Relaxed surfaces of SrNiCo2O6 (Cmcm)

Miller indices refer to the conventional cell with roughly a = 8.4 Å, b = 4.9 Å, c = 11.6 Å. A slab's termination, or an adsorbate's site, needn't be the most stable one. Unless it was free, the lattice is the bulk crystal's, which may come from another functional.

A (310) slab (20 Co, 10 Ni, 60 O and 10 Sr atoms), relaxed in r2SCAN+U:
100
Lattice="8.4052 0 0 0 11.5917 0 0 0 28.3079" pbc="T T F"
Sr 1.389 8.694 8.037
O 5.578 6.735 8.52
O 0.013 6.783 8.513
O 0.013 10.605 8.513
O 5.578 10.653 8.52
O 2.825 6.78 8.566
O 2.825 10.607 8.566
Ni 4.194 5.875 9.346
Co 7.011 5.905 9.319
Ni 4.194 11.513 9.346
Co 7.011 11.482 9.319
Co 1.414 5.891 9.358
Co 1.414 11.497 9.358
Sr 5.648 8.694 9.918
O 2.819 0.922 10.098
O 8.4 0.946 10.116
O 5.599 0.953 10.077
O 5.599 4.843 10.077
O 8.4 4.849 10.116
O 2.819 4.874 10.098
Sr 6.969 2.898 10.864
O 1.381 6.813 10.941
O 4.214 6.805 10.915
O 7.019 6.785 10.93
O 1.381 10.575 10.941
O 4.214 10.582 10.915
O 7.019 10.603 10.93
Co 2.808 5.823 11.726
Co 5.604 5.809 11.732
Ni 8.403 5.808 11.729
Co 2.808 11.564 11.726
Co 5.604 11.579 11.732
Ni 8.403 11.58 11.729
O 1.385 0.956 12.52
O 4.202 0.967 12.55
O 7.024 0.98 12.513
O 1.385 4.84 12.52
O 4.202 4.828 12.55
O 7.024 4.816 12.513
Sr 1.427 8.694 12.624
Sr 2.781 2.898 13.235
O 8.404 6.791 13.332
O 8.404 10.597 13.332
O 2.823 6.79 13.381
O 5.587 6.79 13.371
O 2.823 10.597 13.381
O 5.587 10.597 13.371
Co 7.007 0.002 14.146
Co 7.007 5.794 14.146
Ni 4.203 0 14.154
Co 1.4 5.798 14.161
Ni 4.203 5.796 14.154
Co 1.4 11.59 14.161
O 2.819 0.994 14.937
O 5.583 0.994 14.927
O 2.819 4.801 14.937
O 5.583 4.802 14.927
O 0.003 0.995 14.976
O 0.003 4.801 14.976
Sr 5.625 8.694 15.073
Sr 6.98 2.898 15.684
O 1.382 6.775 15.795
O 4.204 6.763 15.758
O 7.022 6.752 15.788
O 1.382 10.612 15.795
O 4.204 10.624 15.758
O 7.022 10.636 15.788
Ni 0.004 0.012 16.579
Co 2.803 0.013 16.575
Co 5.599 0.027 16.582
Ni 0.004 5.784 16.579
Co 2.803 5.783 16.575
Co 5.599 5.768 16.582
O 1.387 0.989 17.378
O 4.193 1.01 17.393
O 7.026 1.017 17.367
O 1.387 4.807 17.378
O 4.193 4.786 17.393
O 7.026 4.779 17.367
Sr 1.437 8.694 17.444
O 0.007 6.742 18.192
O 2.808 6.749 18.231
O 5.587 6.718 18.21
O 0.007 10.645 18.192
O 2.808 10.638 18.231
O 5.587 10.67 18.21
Sr 2.759 2.898 18.39
Co 1.396 0.109 18.989
Ni 4.212 0.079 18.961
Co 6.992 0.095 18.95
Co 1.396 5.686 18.989
Ni 4.212 5.717 18.961
Co 6.992 5.701 18.95
O 5.582 0.984 19.742
O 5.582 4.811 19.742
O 2.829 0.939 19.788
O 8.394 0.987 19.795
O 8.394 4.809 19.795
O 2.829 4.857 19.788
Sr 7.017 2.898 20.271

A (100) slab (12 Co, 6 Ni, 36 O and 6 Sr atoms), relaxed in r2SCAN+U:
60
Lattice="4.8528 0 0 0 11.5917 0 0 0 26.6189" pbc="T T F"
Co 2.426 0 7.825
O 3.963 0.97 7.751
O 3.963 4.826 7.751
Co 2.426 5.796 7.825
O 0.89 6.766 7.751
O 0.89 10.621 7.751
Ni 0 0 9.066
O 1.582 0.982 9.09
Sr 3.311 2.898 9.111
O 1.582 4.814 9.09
Ni 0 5.796 9.066
O 3.271 6.778 9.09
Sr 1.542 8.694 9.111
O 3.271 10.609 9.09
Co 2.426 0 10.527
O 4.051 0.985 10.497
O 4.051 4.811 10.497
Co 2.426 5.796 10.527
O 0.802 6.781 10.497
O 0.802 10.607 10.497
Co 0 0 11.898
O 1.63 0.986 11.927
O 1.63 4.81 11.927
Co 0 5.796 11.898
O 3.223 6.782 11.927
O 3.223 10.605 11.927
Ni 2.426 0 13.309
O 4.02 0.979 13.309
Sr 0.764 2.898 13.309
O 4.02 4.816 13.309
Ni 2.426 5.796 13.309
O 0.833 6.775 13.309
Sr 4.089 8.694 13.309
O 0.833 10.612 13.309
Co 0 0 14.721
O 1.63 0.986 14.692
O 1.63 4.81 14.692
Co 0 5.796 14.721
O 3.223 6.782 14.692
O 3.223 10.605 14.692
Co 2.426 0 16.092
O 4.051 0.985 16.122
O 4.051 4.811 16.122
Co 2.426 5.796 16.092
O 0.802 6.781 16.122
O 0.802 10.607 16.122
O 1.582 0.982 17.529
Sr 3.311 2.898 17.508
O 1.582 4.814 17.529
O 3.271 6.778 17.529
Sr 1.542 8.694 17.508
O 3.271 10.609 17.529
Ni 0 0 17.553
Ni 0 5.796 17.553
Co 2.426 0 18.794
Co 2.426 5.796 18.794
O 3.963 0.97 18.868
O 3.963 4.826 18.868
O 0.89 6.766 18.868
O 0.89 10.621 18.868

A (010) slab (20 Co, 10 Ni, 60 O and 10 Sr atoms), relaxed in r2SCAN+U:
100
Lattice="8.4046 0 0 0 11.5917 0 0 0 28.4052" pbc="T T F"
Sr 0 2.898 7.995
O 4.202 0.914 8.553
O 1.374 0.99 8.589
O 7.031 0.99 8.589
O 1.374 4.806 8.589
O 7.031 4.806 8.589
O 4.202 4.882 8.553
Ni 0 0.12 9.407
Co 2.805 0.076 9.38
Co 5.6 0.076 9.38
Ni 0 5.676 9.407
Co 2.805 5.72 9.38
Co 5.6 5.72 9.38
Sr 4.202 2.898 9.931
O 1.362 6.75 10.127
O 7.043 6.75 10.127
O 1.362 10.637 10.127
O 7.043 10.637 10.127
O 4.202 6.715 10.174
O 4.202 10.673 10.174
O 0 1.012 10.992
O 2.813 1 10.967
O 5.592 1 10.967
O 0 4.784 10.992
O 2.813 4.796 10.967
O 5.592 4.796 10.967
Sr 0 8.694 10.951
Co 1.408 0.012 11.779
Ni 4.202 0.028 11.77
Co 6.996 0.012 11.779
Co 1.408 5.784 11.779
Ni 4.202 5.768 11.77
Co 6.996 5.784 11.779
O 0 6.77 12.604
O 2.822 6.759 12.561
O 5.582 6.759 12.561
O 0 10.618 12.604
O 2.822 10.629 12.561
O 5.582 10.629 12.561
Sr 0 2.898 12.655
Sr 4.202 8.694 13.323
O 1.383 0.991 13.412
O 4.202 0.999 13.401
O 7.022 0.991 13.412
O 1.383 4.805 13.412
O 4.202 4.797 13.401
O 7.022 4.805 13.412
Ni 0 0 14.203
Co 2.804 0 14.203
Co 5.601 0 14.203
Ni 0 5.796 14.203
Co 2.804 5.796 14.203
Co 5.601 5.796 14.203
O 1.383 6.787 14.993
O 4.202 6.795 15.004
O 7.022 6.787 14.993
O 1.383 10.601 14.993
O 4.202 10.593 15.004
O 7.022 10.601 14.993
Sr 4.202 2.898 15.083
O 0 0.974 15.801
O 2.822 0.963 15.844
O 5.582 0.963 15.844
O 0 4.822 15.801
O 2.822 4.833 15.844
O 5.582 4.833 15.844
Sr 0 8.694 15.751
Co 1.408 5.808 16.626
Ni 4.202 5.824 16.635
Co 6.996 5.808 16.626
Co 1.408 11.579 16.626
Ni 4.202 11.564 16.635
Co 6.996 11.579 16.626
O 0 6.808 17.413
O 2.813 6.796 17.439
O 5.592 6.796 17.439
O 0 10.579 17.413
O 2.813 10.592 17.439
O 5.592 10.592 17.439
Sr 0 2.898 17.454
O 4.202 0.919 18.232
O 4.202 4.877 18.232
O 1.362 0.955 18.278
O 7.043 0.955 18.278
O 1.362 4.841 18.278
O 7.043 4.841 18.278
Sr 4.202 8.694 18.474
Ni 0 5.916 18.998
Co 2.805 5.872 19.025
Co 5.6 5.872 19.025
Ni 0 11.472 18.998
Co 2.805 11.516 19.025
Co 5.6 11.516 19.025
O 1.374 6.786 19.817
O 7.031 6.786 19.817
O 1.374 10.602 19.817
O 7.031 10.602 19.817
O 4.202 6.71 19.853
O 4.202 10.678 19.853
Sr 0 8.694 20.41

A (001) slab (8 Co, 4 Ni, 24 O and 4 Sr atoms), relaxed in r2SCAN+U:
40
Lattice="4.8528 0 0 0 8.4046 0 0 0 26.9917" pbc="T T F"
Sr 3.161 0 8.047
O 1.561 0 9.624
O 4.052 1.373 9.613
O 1.645 2.797 9.61
O 4.04 4.202 9.608
O 1.645 5.608 9.61
O 4.052 7.031 9.613
Ni 4.845 0 10.644
Co 2.417 1.428 10.626
Co 0.014 2.817 10.568
Ni 2.439 4.202 10.553
Co 0.014 5.587 10.568
Co 2.417 6.977 10.626
O 0.829 4.202 11.548
O 3.264 0 11.609
O 0.797 1.386 11.603
O 3.231 2.829 11.569
O 3.231 5.575 11.569
O 0.797 7.018 11.603
Sr 1.655 0 13.533
Sr 4.082 4.202 13.459
O 3.256 0 15.444
O 0.804 1.373 15.422
O 3.223 2.816 15.388
O 0.837 4.202 15.382
O 3.223 5.589 15.388
O 0.804 7.032 15.422
Ni 2.419 4.202 16.348
Ni 0.012 0 16.439
Co 2.44 1.385 16.423
Co 4.844 2.775 16.366
Co 4.844 5.63 16.366
Co 2.44 7.019 16.423
O 1.614 0 17.384
O 4.071 1.405 17.382
O 1.626 2.829 17.379
O 3.988 4.202 17.367
O 1.626 5.576 17.379
O 4.071 6.999 17.382
Sr 0.735 4.202 18.945
